Relaxed crystal structures

Ba2CuO3 (Immm), relaxed in PBEsol:
{"group": "Immm", "cell": {"a": 3.981, "b": 11.911, "c": 12.77}, "sites": [["Ba", "4i", 0, 0, 0.366], ["Ba", "8l", 0, 0.3314, 0.3514], ["Cu", "2a", 0, 0, 0], ["Cu", "4g", 0, 0.3279, 0], ["O", "4i", 0, 0, 0.1408], ["O", "8l", 0, 0.3176, 0.1522], ["O", "4h", 0, 0.1838, 0.5], ["O", "2d", 0.5, 0, 0.5]]}
